Relaxed point defects in Fe2VAl (Fm-3m)

Each is one defect in a periodic cell, named by the atoms that it adds and removes. Nearby atoms may have rearranged, and its site needn't be the most stable one. Unless it was free, the lattice is the bulk crystal's, which may come from another functional.

One interstitial C atom (Al16CFe32V16, net moment 0.1 μB), relaxed in r2SCAN with the lattice free:
65
Lattice="-5.6638 5.6638 5.7249 -5.655 -5.6551 5.7248 5.655 5.655 5.7249" pbc="T T T"
Al -0.029 0.012 0.051
Fe 1.412 1.42 1.447
V -2.834 2.817 2.863
Al -0.019 2.824 2.863
Fe -4.259 -4.254 4.319
Fe -1.437 -1.429 4.279
Fe -4.242 1.411 4.319
Fe -1.426 1.409 4.297
Fe 1.412 1.42 4.279
Fe -1.428 4.225 4.319
Fe 1.405 4.234 4.291
Fe 4.237 4.242 4.319
Fe -4.255 4.238 4.585
Al -2.835 -2.836 5.725
V -2.837 -0.008 5.725
Al -0.029 0.012 5.675
V -0.008 2.821 5.725
Al 2.82 2.819 5.725
Al -0.01 5.648 5.725
V 2.818 5.647 5.725
V -5.676 2.817 5.791
Al -2.816 2.8 5.776
V -2.833 5.659 5.791
Fe -1.418 -1.413 7.132
Fe 1.396 1.401 7.132
Fe -4.25 -1.421 7.16
Fe -4.258 1.392 7.172
Fe -1.42 1.403 7.154
Fe -4.255 4.238 7.215
Fe -1.409 4.241 7.172
Fe 1.405 4.234 7.16
Fe 4.219 4.226 7.172
Fe 4.229 7.064 7.154
V -2.834 -2.825 8.588
Al -8.458 0.034 8.588
V -5.666 -0.018 8.588
Al -2.826 -0.011 8.588
V -0.012 -0.005 8.588
Al -5.684 2.809 8.588
V -2.84 2.824 8.588
Al -0.005 2.81 8.588
V 2.808 2.817 8.588
V -5.669 5.653 8.588
Al -2.826 5.667 8.588
V 0.002 5.65 8.588
Al 2.815 5.658 8.588
Al -0.051 8.442 8.588
Fe -7.095 1.398 10.019
Fe -4.258 1.392 10.003
Fe -1.42 1.403 10.022
Fe -4.255 4.238 9.961
Fe -1.409 4.241 10.003
Fe 1.405 4.234 10.016
Fe -1.414 7.078 10.019
V -5.676 2.817 11.385
Al -2.816 2.8 11.399
V -2.833 5.659 11.385
V -0.008 2.821 11.45
Al -0.01 5.648 11.45
Fe -4.255 4.238 12.591
Fe -7.07 1.423 12.882
Fe -4.242 1.411 12.857
Fe -1.428 4.225 12.857
Fe -1.44 7.053 12.882
C -4.255 4.238 14.313
